Relaxed point defects in Mg3Zn11O14 (Cm)

Each is one defect in a periodic cell, named by the atoms that it adds and removes. Nearby atoms may have rearranged, and its site needn't be the most stable one. Unless it was free, the lattice is the bulk crystal's, which may come from another functional.

O in place of one Mg atom (Mg11O57Zn44, charge -4), loosely relaxed in r2SCAN+rVV10:
112
Lattice="11.1986 0 -0.0002 5.5992 0 10.3499 2.7996 -11.3143 5.175" pbc="T T T"
O 9.321 -1.693 1.95
O 6.563 -3.304 2.004
O 12.152 -3.221 1.996
O 6.522 -0.093 1.975
O 3.801 -1.921 2.098
O 12.003 -0.047 2.117
Zn 7.536 -4.905 2.613
Zn 1.899 -4.844 2.584
Mg 10.301 -3.253 2.574
Zn 7.485 -1.681 2.618
Zn 1.943 -1.557 2.577
Zn 10.156 -0.004 2.58
Mg 4.76 -3.418 2.731
Zn 4.668 -0.178 2.662
O 13.142 -8.088 4.44
O 7.564 -8.029 4.439
O 4.673 -9.692 4.539
O 10.32 -9.71 4.536
O 10.312 -6.464 4.526
O 4.669 -6.431 4.522
O 10.285 -3.232 4.537
O 7.535 -4.897 4.562
O 13.072 -4.847 4.565
O 7.479 -1.646 4.579
O 13.114 -1.632 4.593
O 4.706 -0.072 4.619
O 10.256 -0.018 4.576
O 4.746 -3.305 4.68
Zn 12.21 -9.673 5.127
Zn 12.194 -6.529 5.14
Mg 9.392 -11.294 5.189
Zn 9.341 -8.084 5.194
Zn 9.379 -4.876 5.187
Zn 12.156 -3.24 5.188
Zn 3.771 -1.695 5.243
Zn 9.335 -1.635 5.209
Mg 6.559 -0.034 5.198
Zn 3.873 -8.064 5.312
Zn 3.739 -4.92 5.286
Zn 6.63 -3.332 5.336
Mg 3.849 -11.231 5.363
Zn 6.565 -9.47 5.383
Zn 6.533 -6.536 5.439
O 5.858 -7.992 6.63
O 6.127 -10.686 6.825
O 6.021 -5.295 6.946
O 12.207 -0.012 7.049
O 12.004 -9.739 7.116
O 9.336 -8.085 7.112
O 11.998 -6.469 7.122
O 14.597 -8.138 7.237
O 14.714 -4.876 7.211
O 9.366 -4.739 7.167
O 12.084 -3.178 7.162
O 6.679 -2.873 7.243
O 15.03 -1.741 7.219
O 9.406 -1.54 7.167
Zn 4.726 -6.614 7.63
Zn 10.12 -9.698 7.732
Zn 4.825 -9.509 7.657
Zn 10.113 -6.471 7.733
Mg 4.845 -3.492 7.668
Zn 13.146 -1.623 7.742
Mg 12.822 -8.103 7.796
Zn 12.913 -4.866 7.765
Zn 7.533 -4.627 7.817
Mg 10.269 -3.142 7.822
Zn 4.733 -0.078 7.814
Zn 7.594 -1.362 7.921
O 10.255 -9.744 9.711
O 15.898 -9.705 9.672
O 15.876 -6.477 9.666
O 10.261 -6.419 9.715
O 15.94 -3.274 9.68
O 13.114 -1.596 9.737
O 13.002 -8.087 9.754
O 7.516 -4.801 9.78
O 13.043 -4.824 9.756
O 10.281 -3.149 9.769
O 15.98 -0.022 9.801
O 7.547 -1.526 9.874
O 7.458 -8.096 10.135
Mg 14.955 -11.311 10.232
Zn 14.937 -8.097 10.228
Zn 6.541 -9.745 10.333
Zn 9.349 -8.08 10.271
Zn 6.538 -6.443 10.29
Zn 14.948 -4.868 10.27
Zn 15.007 -1.652 10.305
Zn 12.101 -9.732 10.354
Zn 12.112 -6.44 10.351
Zn 9.38 -4.784 10.396
Zn 6.59 -3.162 10.368
Zn 12.149 -3.193 10.384
Zn 9.414 -1.427 10.539
O 14.968 -8.099 12.232
O 9.371 -11.213 12.305
O 12.187 -9.677 12.303
O 9.418 -8.079 12.27
O 12.178 -6.477 12.299
O 17.745 -6.438 12.329
O 9.371 -4.909 12.345
O 14.977 -4.852 12.272
O 17.771 -9.789 12.364
Mg 7.523 -8.101 12.755
Zn 15.904 -9.703 12.912
Mg 13.123 -8.075 12.881
Zn 15.889 -6.491 12.901
Zn 13.165 -11.251 12.958
Zn 10.329 -9.636 12.983
Zn 10.318 -6.52 12.959
O 13.183 -11.257 14.884

O in place of one Mg atom (Mg11O57Zn44, charge +1, atomic moments summing to 0.9 μB), loosely relaxed in r2SCAN+rVV10:
112
Lattice="11.1986 0 -0.0002 5.5992 0 10.3499 2.7996 -11.3143 5.175" pbc="T T T"
O 6.535 -3.242 1.971
O 12.121 -3.214 1.951
O 3.766 -1.618 1.955
O 9.37 -1.624 1.967
O 6.553 0.001 1.968
Zn 1.911 -1.64 2.499
Zn 7.469 -4.86 2.576
Zn 1.864 -4.845 2.563
Mg 4.679 -3.243 2.561
Mg 10.273 -3.243 2.576
Zn 7.485 -1.632 2.566
Zn 4.685 -0.008 2.598
O 13.061 -4.84 4.545
O 4.659 -3.241 4.519
O 10.269 -3.234 4.533
O 7.47 -1.619 4.54
O 13.043 -1.574 4.462
O 10.207 -9.686 4.574
O 7.404 -8.113 4.561
O 13.022 -8.068 4.554
O 4.646 -6.516 4.566
O 10.234 -6.464 4.552
O 7.452 -4.869 4.554
O 4.666 -0.01 4.561
O 4.571 -9.848 4.973
Zn 3.709 -1.63 5.138
Zn 9.338 -1.612 5.139
Mg 6.517 -0.038 5.148
Zn 12.082 -9.675 5.185
Zn 9.302 -8.064 5.186
Zn 6.517 -6.467 5.196
Zn 12.09 -6.431 5.179
Zn 3.731 -4.849 5.161
Zn 9.322 -4.837 5.172
Zn 6.532 -3.239 5.153
Zn 12.142 -3.209 5.15
Mg 12.139 0 5.178
Zn 6.637 -9.751 5.255
Zn 3.614 -8.001 5.257
O 3.891 -11.027 5.425
O 3.835 -11.138 6.952
O 12.128 -6.464 7.149
O 9.333 -4.833 7.146
O 14.93 -4.826 7.129
O 6.514 -3.237 7.121
O 12.123 -3.22 7.121
O 9.343 -1.614 7.111
O 14.924 -1.629 7.107
O 6.504 -0.034 7.121
O 12.131 -0.003 7.13
O 6.59 -9.663 7.201
O 12.135 -9.654 7.163
O 9.33 -8.074 7.162
O 14.896 -8.028 7.202
O 6.535 -6.479 7.163
Zn 13.014 -11.289 7.694
Zn 7.462 -4.837 7.747
Zn 13.06 -4.836 7.735
Mg 4.663 -3.222 7.734
Mg 10.267 -3.225 7.741
Zn 7.471 -1.626 7.75
Zn 10.26 -9.687 7.781
Zn 4.759 -9.526 7.809
Mg 13.041 -8.052 7.807
Mg 7.5 -8.044 7.804
Zn 4.674 -6.408 7.776
Zn 10.263 -6.449 7.757
Zn 13.076 -1.623 7.767
Zn 4.645 -0.009 7.772
Zn 10.272 -0.024 7.77
O 13.11 -11.312 9.663
O 15.858 -9.71 9.734
O 10.264 -6.483 9.744
O 15.868 -6.481 9.746
O 7.465 -4.88 9.728
O 13.071 -4.878 9.716
O 10.298 -3.258 9.705
O 15.854 -3.255 9.697
O 7.581 -1.817 9.65
O 13.052 -1.638 9.738
O 10.295 -0.018 9.746
O 10.26 -9.728 9.776
O 7.479 -8.091 9.759
O 13.056 -8.102 9.762
Zn 12.14 -9.731 10.347
Zn 14.929 -4.859 10.347
Zn 9.332 -4.848 10.336
Zn 6.514 -3.254 10.32
Zn 12.151 -3.266 10.349
Zn 9.354 -1.641 10.331
Zn 14.936 -1.648 10.336
Zn 6.536 -9.711 10.36
Zn 9.344 -8.085 10.373
Zn 14.93 -8.081 10.374
Zn 6.532 -6.473 10.367
Zn 12.129 -6.469 10.364
Mg 12.16 -0.019 10.353
O 17.727 -9.686 12.323
O 14.901 -8.094 12.342
O 12.127 -6.488 12.337
O 17.73 -6.474 12.339
O 9.336 -4.849 12.318
O 14.935 -4.84 12.319
O 12.11 -9.713 12.363
O 9.321 -8.118 12.386
Zn 10.238 -9.756 12.788
Mg 7.443 -8.084 12.945
Mg 13.048 -8.093 12.948
Zn 10.261 -6.466 12.928
Zn 15.852 -6.471 12.921
Zn 15.867 -9.701 12.952
O 18.421 -11.305 14.849

O in place of one Mg atom (Mg11O57Zn44, charge -1, atomic moments summing to 0.9 μB), loosely relaxed in r2SCAN+rVV10:
112
Lattice="11.1986 0 -0.0002 5.5992 0 10.3499 2.7996 -11.3143 5.175" pbc="T T T"
O 6.512 0.001 1.94
O 12.109 -3.281 1.985
O 6.524 -3.249 1.95
O 3.751 -1.641 1.958
O 9.311 -1.65 1.963
Zn 1.863 -4.874 2.585
Zn 7.465 -4.85 2.572
Mg 4.671 -3.245 2.553
Mg 10.264 -3.23 2.589
Zn 1.888 -1.681 2.56
Zn 7.45 -1.626 2.561
Zn 4.627 -0.009 2.576
Zn 10.184 -0.008 2.584
O 12.088 -0.062 2.657
O 10.251 -9.709 4.526
O 4.729 -9.52 4.55
O 7.458 -8.08 4.539
O 13.038 -8.065 4.548
O 4.674 -6.427 4.55
O 7.47 -4.865 4.55
O 4.683 -3.241 4.511
O 10.256 -3.244 4.549
O 7.433 -1.63 4.531
O 4.674 -0.011 4.542
O 10.247 -6.471 4.561
O 13.06 -4.886 4.569
O 13.113 -1.715 4.6
O 10.156 -0.002 4.617
Mg 12.126 -0.019 4.864
Mg 6.522 -0.024 5.139
Zn 6.663 -9.751 5.16
Zn 12.148 -9.712 5.182
Zn 9.341 -8.105 5.162
Zn 3.64 -7.922 5.24
Zn 6.534 -6.467 5.183
Zn 12.096 -6.467 5.204
Zn 3.728 -4.81 5.174
Zn 9.327 -4.85 5.185
Zn 6.535 -3.25 5.172
Zn 12.125 -3.26 5.192
Zn 3.751 -1.631 5.186
Zn 9.29 -1.64 5.186
O 3.955 -10.387 5.414
O 12.137 -0.004 6.963
O 6.523 -9.69 7.107
O 9.296 -8.088 7.142
O 14.931 -4.832 7.147
O 6.506 -3.252 7.128
O 9.322 -1.648 7.147
O 6.527 -0.026 7.089
O 12.106 -9.671 7.162
O 14.909 -8.039 7.179
O 6.53 -6.482 7.152
O 12.124 -6.49 7.176
O 9.328 -4.844 7.159
O 12.106 -3.246 7.169
O 14.961 -1.636 7.152
Zn 4.625 -9.729 7.659
Zn 13.068 -1.587 7.686
Zn 10.301 -0.032 7.667
Zn 10.244 -9.699 7.768
Mg 7.443 -8.092 7.763
Mg 13.056 -8.094 7.796
Zn 10.243 -6.475 7.757
Zn 4.672 -6.438 7.784
Zn 13.061 -4.85 7.753
Zn 7.451 -4.841 7.766
Mg 4.67 -3.235 7.776
Mg 10.252 -3.234 7.781
Zn 7.443 -1.619 7.815
Zn 4.691 -0.014 7.808
O 10.229 -9.704 9.747
O 15.902 -9.639 9.712
O 7.474 -8.096 9.719
O 10.264 -6.472 9.739
O 7.459 -4.894 9.737
O 13.082 -4.871 9.733
O 10.307 -3.256 9.735
O 15.863 -3.262 9.728
O 7.553 -1.778 9.692
O 13.086 -1.618 9.686
O 10.33 -0.025 9.674
O 13.054 -8.091 9.753
O 15.863 -6.464 9.753
Zn 6.525 -9.718 10.349
Zn 9.322 -4.835 10.338
Zn 12.173 -3.226 10.318
Zn 9.318 -1.606 10.322
Zn 14.981 -1.612 10.33
Mg 12.175 -0.023 10.324
Zn 12.096 -9.694 10.377
Zn 9.325 -8.075 10.362
Zn 14.941 -8.098 10.355
Zn 6.532 -6.49 10.358
Zn 12.129 -6.463 10.351
Zn 14.938 -4.852 10.373
Zn 6.539 -3.218 10.355
O 17.753 -9.704 12.318
O 14.918 -8.093 12.336
O 12.135 -6.482 12.328
O 17.734 -6.502 12.334
O 9.33 -4.854 12.32
O 14.938 -4.847 12.344
O 12.114 -9.688 12.372
O 9.319 -8.102 12.352
Zn 10.235 -9.76 12.861
Zn 15.867 -9.751 12.88
Mg 7.453 -8.105 12.944
Mg 13.068 -8.084 12.93
Zn 10.263 -6.469 12.919
Zn 15.863 -6.479 12.926
O 18.569 -11.302 14.888

O in place of one Mg atom (Mg11O57Zn44, charge -3, atomic moments summing to 0.9 μB), loosely relaxed in r2SCAN+rVV10:
112
Lattice="11.1986 0 -0.0002 5.5992 0 10.3499 2.7996 -11.3143 5.175" pbc="T T T"
O 6.554 -3.285 2.002
O 12.158 -3.204 2.01
O 9.338 -1.676 1.965
O 6.552 -0.081 1.978
O 3.793 -1.832 2.059
O 12.04 -0.006 2.06
Zn 7.523 -4.894 2.602
Zn 1.898 -4.839 2.591
Mg 10.301 -3.25 2.582
Zn 7.498 -1.677 2.626
Zn 1.929 -1.539 2.58
Mg 4.735 -3.361 2.694
Zn 4.719 -0.154 2.669
O 7.546 -8.056 4.445
O 13.069 -8.086 4.393
O 10.29 -9.718 4.543
O 10.292 -6.459 4.531
O 7.524 -4.896 4.546
O 10.292 -3.237 4.545
O 4.685 -9.674 4.572
O 4.688 -6.485 4.552
O 13.1 -4.849 4.572
O 4.729 -3.295 4.647
O 7.478 -1.65 4.594
O 13.105 -1.618 4.585
O 4.71 -0.063 4.626
O 10.268 -0.021 4.571
Zn 12.173 -9.677 5.125
Zn 12.169 -6.505 5.133
Mg 9.366 -11.299 5.194
Zn 3.721 -8.075 5.18
Zn 9.345 -8.083 5.201
Zn 9.361 -4.867 5.188
Zn 12.168 -3.242 5.182
Zn 3.762 -1.684 5.229
Zn 9.344 -1.636 5.203
Mg 6.563 -0.031 5.212
Mg 3.808 -11.246 5.296
Zn 3.774 -4.924 5.27
Zn 6.608 -3.333 5.292
Zn 6.574 -9.504 5.353
Zn 6.576 -6.59 5.378
O 6.064 -8.005 6.821
O 6.211 -10.486 6.944
O 6.134 -5.514 6.927
O 12.05 -9.725 7.115
O 9.384 -8.088 7.11
O 14.663 -8.1 7.139
O 12.04 -6.456 7.116
O 12.172 -0.005 7.081
O 14.791 -4.863 7.208
O 9.368 -4.758 7.165
O 12.106 -3.185 7.158
O 6.622 -2.984 7.227
O 14.996 -1.708 7.207
O 9.389 -1.568 7.172
Zn 4.717 -6.614 7.645
Zn 10.16 -9.694 7.746
Zn 4.74 -9.525 7.687
Zn 10.147 -6.474 7.734
Mg 4.767 -3.386 7.719
Zn 12.993 -11.311 7.756
Mg 12.881 -8.088 7.77
Zn 12.97 -4.858 7.752
Zn 7.543 -4.675 7.829
Mg 10.285 -3.168 7.804
Zn 13.119 -1.607 7.758
Zn 4.705 -0.053 7.797
Zn 7.557 -1.447 7.877
O 10.268 -9.746 9.726
O 15.869 -9.699 9.691
O 13.03 -8.088 9.727
O 15.873 -6.476 9.663
O 10.271 -6.436 9.718
O 13.053 -4.83 9.745
O 15.923 -3.253 9.706
O 13.097 -1.595 9.747
O 7.508 -4.804 9.785
O 10.283 -3.182 9.757
O 7.528 -1.543 9.844
O 15.95 -0.012 9.781
O 7.465 -8.096 10.219
Mg 14.949 -11.31 10.279
Zn 6.525 -9.745 10.32
Zn 12.122 -9.727 10.345
Zn 9.365 -8.089 10.295
Zn 14.941 -8.083 10.277
Zn 12.126 -6.452 10.341
Zn 6.533 -6.444 10.294
Zn 14.95 -4.865 10.284
Zn 14.984 -1.633 10.327
Zn 9.377 -4.818 10.395
Zn 6.577 -3.177 10.388
Zn 12.155 -3.207 10.384
Zn 9.406 -1.501 10.47
O 9.366 -11.243 12.328
O 12.176 -9.683 12.302
O 9.417 -8.083 12.306
O 14.955 -8.087 12.261
O 12.172 -6.476 12.294
O 17.726 -6.41 12.327
O 14.969 -4.839 12.275
O 17.739 -9.787 12.351
O 9.373 -4.891 12.351
Mg 7.493 -8.092 12.693
Zn 15.887 -9.698 12.925
Mg 13.106 -8.077 12.879
Zn 15.877 -6.473 12.911
Zn 13.126 -11.263 12.97
Zn 10.324 -9.656 12.989
Zn 10.317 -6.505 12.965
O 13.139 -11.261 14.909

O in place of one Zn atom (Mg12O57Zn43, charge +2), loosely relaxed in r2SCAN+rVV10:
112
Lattice="11.1986 0 -0.0002 5.5992 0 10.3499 2.7996 -11.3143 5.175" pbc="T T T"
O 6.513 -3.22 1.961
O 12.122 -3.218 1.994
O 3.739 -1.63 1.99
O 9.338 -1.619 1.978
O 6.523 -0.006 1.954
Zn 7.437 -4.847 2.511
Zn 1.861 -4.848 2.571
Mg 4.672 -3.227 2.605
Mg 10.265 -3.22 2.584
Zn 1.876 -1.608 2.601
Zn 7.471 -1.613 2.577
Zn 4.658 -0.004 2.599
O 7.469 -8.084 4.539
O 7.425 -4.863 4.491
O 4.666 -9.703 4.576
O 10.261 -9.716 4.562
O 13.068 -8.083 4.567
O 4.67 -6.464 4.555
O 10.255 -6.464 4.574
O 13.068 -4.855 4.557
O 4.686 -3.241 4.567
O 10.256 -3.238 4.57
O 7.465 -1.604 4.553
O 13.067 -1.623 4.581
O 4.674 -0.009 4.576
Zn 9.283 -4.852 4.985
Mg 3.73 -11.304 5.193
Zn 6.536 -9.697 5.183
Zn 12.127 -9.712 5.171
Zn 3.746 -8.077 5.18
Zn 9.333 -8.107 5.161
Zn 6.537 -6.47 5.171
Zn 12.136 -6.469 5.168
Zn 3.739 -4.852 5.175
Zn 6.565 -3.242 5.155
Zn 12.144 -3.243 5.184
Zn 3.742 -1.63 5.188
Zn 9.326 -1.586 5.164
Mg 6.532 -0.001 5.179
Mg 12.137 -0.005 5.173
O 12.143 -9.677 7.15
O 9.321 -8.096 7.143
O 6.522 -6.567 7.108
O 9.033 -4.812 7.129
O 6.607 -3.16 7.113
O 9.341 -1.607 7.143
O 12.141 -0.022 7.136
O 14.936 -11.307 7.155
O 6.544 -9.694 7.159
O 14.938 -8.06 7.159
O 12.094 -6.444 7.155
O 14.949 -4.853 7.154
O 12.071 -3.263 7.162
O 14.964 -1.674 7.168
O 7.694 -4.825 7.427
Mg 13.072 -8.064 7.747
Zn 13.061 -11.307 7.763
Zn 4.677 -9.688 7.766
Zn 10.279 -9.733 7.752
Mg 7.487 -8.109 7.796
Zn 10.292 -6.596 7.817
Zn 4.701 -6.456 7.768
Zn 13.085 -4.84 7.761
Mg 4.725 -3.28 7.777
Mg 10.234 -3.183 7.792
Zn 7.498 -1.566 7.795
Zn 13.081 -1.637 7.753
Zn 4.647 -0.015 7.771
O 13.08 -11.304 9.74
O 10.257 -9.702 9.733
O 15.863 -9.71 9.744
O 13.063 -8.074 9.71
O 15.865 -6.471 9.743
O 10.249 -6.447 9.742
O 13.075 -4.849 9.741
O 10.253 -3.25 9.728
O 15.883 -3.241 9.737
O 13.063 -1.615 9.729
O 10.271 -0.007 9.741
O 15.876 -0.009 9.748
O 7.472 -8.09 9.752
O 7.465 -1.594 9.759
O 7.454 -4.853 9.936
Zn 12.127 -9.691 10.343
Zn 14.933 -8.096 10.345
Zn 6.535 -6.471 10.348
Zn 12.138 -6.467 10.345
Zn 12.134 -3.225 10.34
Zn 14.928 -1.625 10.346
Mg 12.13 -0.01 10.342
Zn 6.526 -9.713 10.361
Zn 9.338 -8.095 10.38
Zn 14.942 -4.851 10.365
Zn 9.306 -4.842 10.391
Zn 6.549 -3.224 10.356
Zn 9.332 -1.615 10.369
O 9.327 -11.31 12.322
O 12.135 -9.693 12.32
O 17.738 -9.702 12.337
O 9.324 -8.088 12.343
O 14.92 -8.095 12.326
O 12.127 -6.488 12.308
O 17.728 -6.486 12.341
O 14.938 -4.84 12.347
O 9.349 -4.841 12.358
Zn 13.073 -11.304 12.938
Zn 15.869 -9.714 12.932
Mg 7.465 -8.096 12.949
Mg 13.063 -8.087 12.929
Zn 10.267 -6.471 12.927
Zn 15.861 -6.481 12.913
Zn 10.277 -9.697 12.951

O in place of one Zn atom (Mg12O57Zn43, charge -2), loosely relaxed in r2SCAN+rVV10:
112
Lattice="11.1986 0 -0.0002 5.5992 0 10.3499 2.7996 -11.3143 5.175" pbc="T T T"
O 3.803 -1.616 1.888
O 12.056 -3.341 2.017
O 6.547 -3.235 1.972
O 9.314 -1.631 1.977
Zn 1.858 -1.622 2.253
Mg 4.665 -3.213 2.512
Zn 1.864 -4.873 2.604
Zn 7.464 -4.843 2.584
Mg 10.233 -3.246 2.586
Zn 7.438 -1.604 2.583
Zn 4.636 -0.026 2.56
O 13.029 -1.616 4.408
O 7.474 -4.845 4.542
O 4.646 -3.22 4.47
O 10.222 -3.231 4.538
O 7.422 -1.604 4.542
O 4.666 -0.011 4.537
O 4.658 -9.681 4.599
O 10.23 -9.702 4.56
O 7.451 -8.056 4.558
O 13.071 -8.082 4.564
O 10.266 -6.469 4.556
O 4.679 -6.431 4.591
O 13.062 -4.855 4.589
Zn 12.116 -3.198 5.121
Zn 3.673 -1.627 5.089
Zn 9.26 -1.608 5.111
Mg 12.134 -0.019 5.079
Mg 3.677 -11.277 5.168
Zn 6.524 -9.693 5.19
Zn 12.095 -9.683 5.177
Zn 3.751 -8.05 5.193
Zn 9.319 -8.074 5.18
Zn 12.132 -6.465 5.185
Zn 6.545 -6.425 5.234
Zn 3.745 -4.795 5.193
Zn 9.325 -4.848 5.189
Zn 6.506 -3.213 5.217
Mg 6.504 -0.025 5.236
O 9.724 -1.498 7.002
O 9.332 -11.3 7.12
O 9.348 -4.878 7.149
O 6.326 -3.463 7.066
O 12.07 -3.248 7.122
O 14.861 -1.632 7.092
O 14.857 -11.198 7.171
O 6.543 -9.676 7.161
O 12.108 -9.661 7.153
O 9.307 -8.097 7.15
O 14.923 -8.037 7.168
O 6.556 -6.509 7.19
O 12.112 -6.504 7.158
O 14.862 -4.842 7.162
Zn 4.685 -6.408 7.745
Zn 7.468 -4.774 7.747
Zn 13.003 -4.847 7.735
Zn 13.006 -1.624 7.721
Zn 4.636 -0.043 7.747
Zn 13.015 -11.304 7.759
Zn 4.678 -9.663 7.766
Zn 10.252 -9.7 7.78
Mg 7.472 -8.094 7.798
Mg 13.073 -8.082 7.763
Zn 10.246 -6.489 7.765
Mg 10.206 -3.252 7.818
Mg 4.608 -3.215 7.751
O 8.679 -1.948 8.028
O 13.047 -11.301 9.734
O 10.25 -9.735 9.742
O 15.87 -9.694 9.746
O 13.065 -8.089 9.722
O 10.258 -6.507 9.741
O 15.879 -6.477 9.739
O 7.474 -4.891 9.739
O 13.071 -4.878 9.719
O 15.806 -3.244 9.716
O 13.048 -1.597 9.709
O 7.483 -8.113 9.754
O 10.345 -3.318 9.782
Zn 9.241 -1.639 10.084
Zn 12.123 -6.471 10.345
Zn 14.928 -4.872 10.344
Zn 6.488 -3.3 10.326
Zn 14.918 -1.614 10.345
Mg 12.119 -0.006 10.349
Zn 6.539 -9.736 10.378
Zn 12.107 -9.695 10.361
Zn 9.348 -8.121 10.406
Zn 14.936 -8.086 10.353
Zn 6.547 -6.493 10.364
Zn 9.331 -4.871 10.365
Zn 12.184 -3.242 10.354
O 7.349 -1.628 10.372
O 14.975 -11.278 12.231
O 9.197 -11.14 12.288
O 17.708 -9.67 12.344
O 12.12 -9.609 12.33
O 14.893 -8.065 12.332
O 17.744 -6.518 12.342
O 12.125 -6.449 12.315
O 14.925 -4.859 12.316
O 9.326 -4.843 12.338
O 9.343 -8.041 12.367
Zn 13.144 -11.139 12.944
Zn 15.865 -9.678 12.929
Zn 15.876 -6.466 12.924
Zn 10.249 -9.743 12.964
Mg 7.491 -8.112 12.951
Mg 13.048 -8.027 12.955
Zn 10.269 -6.436 12.963
O 13.092 -11.271 14.887
O 18.613 -11.298 14.919

O in place of one Zn atom (Mg12O57Zn43, charge -4), loosely relaxed in r2SCAN+rVV10:
112
Lattice="11.1986 0 -0.0002 5.5992 0 10.3499 2.7996 -11.3143 5.175" pbc="T T T"
O 6.528 -3.246 1.952
O 12.099 -3.207 1.977
O 3.733 -1.659 2.048
O 9.37 -1.66 2.008
O 6.524 -0.162 2.005
Zn 1.868 -4.843 2.509
Zn 7.467 -4.876 2.554
Mg 4.689 -3.259 2.598
Mg 10.264 -3.287 2.606
Zn 1.857 -1.627 2.631
Zn 10.353 -0.059 2.622
Zn 7.515 -1.711 2.657
Zn 4.681 -0.045 2.675
O 7.468 -8.134 4.435
O 10.327 -6.467 4.447
O 13.118 -8.072 4.533
O 4.672 -6.408 4.495
O 7.426 -4.772 4.461
O 13.046 -4.812 4.525
O 10.22 -3.237 4.533
O 4.672 -9.653 4.612
O 10.247 -9.626 4.618
O 4.654 -3.209 4.553
O 7.469 -1.599 4.611
O 13.036 -1.604 4.607
O 10.302 -0.018 4.606
O 4.675 -0.001 4.657
Mg 3.744 -11.248 5.215
Mg 9.331 -11.228 5.249
Zn 6.554 -9.619 5.233
Zn 12.116 -9.62 5.213
Zn 12.118 -6.457 5.177
Zn 3.719 -4.843 5.165
Zn 12.044 -3.257 5.241
Zn 9.336 -1.656 5.218
Zn 3.703 -1.635 5.217
Zn 3.811 -7.982 5.29
Zn 9.256 -7.917 5.346
Zn 6.634 -6.429 5.347
Zn 6.546 -3.275 5.275
Mg 6.514 -0.058 5.3
Zn 9.231 -4.951 5.4
O 8.321 -6.427 6.455
O 5.857 -7.219 6.941
O 10.226 -4.669 7.035
O 12.139 -6.581 7.129
O 14.78 -4.787 7.146
O 6.416 -3.063 7.148
O 15.002 -11.291 7.171
O 12.12 -9.852 7.177
O 6.649 -9.772 7.189
O 14.656 -8.229 7.206
O 12.255 -2.984 7.188
O 14.974 -1.552 7.189
O 9.341 -1.526 7.196
O 9.47 -8.385 7.351
Mg 7.524 -7.916 7.618
Zn 10.057 -6.467 7.642
Zn 12.795 -4.827 7.642
Zn 4.782 -9.555 7.71
Zn 4.374 -6.472 7.744
Mg 12.873 -8.188 7.815
Mg 4.631 -3.239 7.757
Mg 10.389 -3.034 7.836
Zn 7.466 -1.648 7.82
Zn 13.149 -1.428 7.825
Zn 10.308 -9.951 7.897
O 7.448 -8.047 9.649
O 15.875 -9.699 9.72
O 10.226 -6.465 9.689
O 15.787 -6.44 9.724
O 13.002 -4.804 9.661
O 15.822 -3.188 9.722
O 12.999 -8.11 9.763
O 10.276 -3.146 9.781
O 7.457 -1.548 9.802
O 13.078 -1.508 9.795
O 10.253 -9.795 9.866
O 7.452 -4.81 9.854
Zn 6.51 -6.413 10.232
Zn 6.542 -9.636 10.329
Zn 9.317 -8.097 10.262
Zn 14.907 -8.091 10.287
Zn 12.079 -6.431 10.269
Zn 9.306 -4.822 10.254
Zn 14.868 -4.813 10.29
Zn 6.526 -3.226 10.3
Zn 12.157 -3.168 10.345
Mg 14.957 -11.286 10.375
Zn 12.118 -9.748 10.402
Zn 9.313 -1.565 10.432
Zn 14.953 -1.565 10.39
O 12.129 -6.466 12.239
O 14.933 -11.188 12.339
O 17.735 -9.639 12.332
O 9.322 -8.064 12.271
O 14.912 -8.052 12.252
O 17.743 -6.477 12.26
O 9.352 -4.823 12.291
O 14.922 -4.834 12.252
O 9.355 -11.261 12.416
O 12.128 -9.656 12.351
Mg 7.488 -8.035 12.931
Mg 13.072 -8.041 12.886
Zn 10.27 -6.449 12.897
Zn 15.877 -6.448 12.878
Zn 7.481 -11.249 12.976
Zn 13.066 -11.233 13.006
Zn 10.271 -9.625 12.99
Zn 15.873 -9.574 13.012
O 13.088 -11.297 14.967
O 18.682 -11.26 14.957
